Relaxed crystal structures

La3BiTe2 (P-3m1), relaxed in r2SCAN:
{"group": "P-3m1", "cell": {"a": 4.639, "c": 11.313}, "sites": [["La", "1b", 0, 0, 0.5], ["La", "2d", "1/3", "2/3", 0.1677], ["Bi", "1a", 0, 0, 0], ["Te", "2d", "1/3", "2/3", 0.6649]]}

La4Zn3Bi8 (I-42m), relaxed in r2SCAN:
{"group": "I-42m", "cell": {"a": 6.525, "c": 20.91}, "sites": [["La", "8i", 0.2457, 0.2457, 0.1272], ["Zn", "2a", 0, 0, 0], ["Zn", "4c", 0, 0.5, 0], ["Bi", "4d", 0, 0.5, 0.25], ["Bi", "4e", 0, 0, 0.2511], ["Bi", "8i", 0.2467, 0.2467, 0.4218]]}
